Relaxed point defects in Ta2HfO7 (Cm)

Each is one defect in a periodic cell, named by the atoms that it adds and removes. Nearby atoms may have rearranged, and its site needn't be the most stable one. Unless it was free, the lattice is the bulk crystal's, which may come from another functional.

One interstitial He atom (HeHf9O63Ta18), relaxed in r2SCAN with the lattice free:
91
Lattice="0 -11.5871 0 -10.3999 17.3807 -0.0691 6.0498 0 -10.4748" pbc="T T T"
O -0.027 -0.008 -10.432
O -0.019 3.856 -10.441
O -2.371 5.785 -10.354
O -0.019 7.715 -10.441
O -2.369 9.635 -10.362
O -2.369 13.523 -10.362
O 2.309 -3.87 -8.624
O 2.305 -0.008 -8.625
O 2.309 3.853 -8.624
O -0.438 -1.95 -8.467
O -0.438 1.934 -8.467
O -4.489 5.785 -8.515
O -0.438 5.785 -8.467
O -4.486 9.646 -8.514
He -2.405 11.579 -8.482
O -4.486 13.512 -8.514
Hf 2.21 -7.733 -6.701
Hf 2.21 -3.871 -6.701
Ta -0.516 -1.942 -6.671
Hf 2.208 -0.008 -6.701
Ta -0.516 1.926 -6.671
Ta -4.345 5.785 -6.702
Ta -0.517 5.785 -6.672
Ta -4.344 9.646 -6.702
Ta -4.344 13.512 -6.702
O 1.595 -5.802 -6.611
O 1.595 -1.94 -6.609
O 1.595 1.924 -6.609
O -2.37 1.929 -6.458
O -2.371 5.785 -6.461
O -2.37 9.642 -6.458
O -0.109 -3.872 -6.283
O -0.113 -0.008 -6.291
O -4.231 3.855 -6.259
O -0.109 3.856 -6.283
O -4.231 7.716 -6.259
O -4.227 11.579 -6.261
O -6.275 5.785 -6.195
O -6.273 9.648 -6.195
O -6.273 13.51 -6.195
O 1.948 -7.733 -4.466
O 1.948 -3.87 -4.466
O 1.946 -0.008 -4.467
O -0.043 -5.802 -4.409
O -0.045 -1.939 -4.41
O -4.313 1.924 -4.398
O -0.045 1.923 -4.41
O -4.313 5.785 -4.398
O -4.313 9.647 -4.398
O -1.86 -3.872 -4.032
O -1.861 -0.008 -4.032
O -6.016 3.855 -3.983
O -1.86 3.855 -4.032
O -6.016 7.716 -3.983
O -6.017 11.579 -3.986
Ta 0.007 -7.733 -3.851
Ta 0.007 -3.871 -3.851
Hf -3.829 -0.008 -3.908
Ta 0.007 -0.008 -3.851
Hf -3.828 3.855 -3.908
Hf -6.555 5.785 -3.915
Hf -3.828 7.716 -3.908
Hf -6.554 9.648 -3.915
Hf -6.554 13.51 -3.915
O 0.227 -7.733 -2.043
O 0.227 -3.87 -2.043
O -3.972 -0.008 -1.998
O 0.227 -0.008 -2.043
O -3.967 3.854 -1.998
O -3.967 7.717 -1.998
O -6.662 1.922 -1.947
O -6.669 5.785 -1.947
O -6.662 9.649 -1.947
O -1.947 -7.729 -0.17
O -1.947 -3.874 -0.17
O -1.95 -0.008 -0.169
Ta -3.808 -3.871 -0.069
O -4.373 -1.94 -0.059
Ta -3.809 -0.008 -0.069
Ta -6.582 1.926 -0.084
O -4.373 1.923 -0.059
Ta -3.808 3.855 -0.069
Ta -6.584 5.785 -0.083
O -4.372 5.785 -0.058
Ta -6.582 9.645 -0.084
O -10.375 11.579 -0.088
O 0.013 -9.665 -0.021
Ta 0.006 -7.734 -0.015
Ta 0.006 -3.869 -0.015
O 0.013 -1.939 -0.021
Ta 0.006 -0.008 -0.013
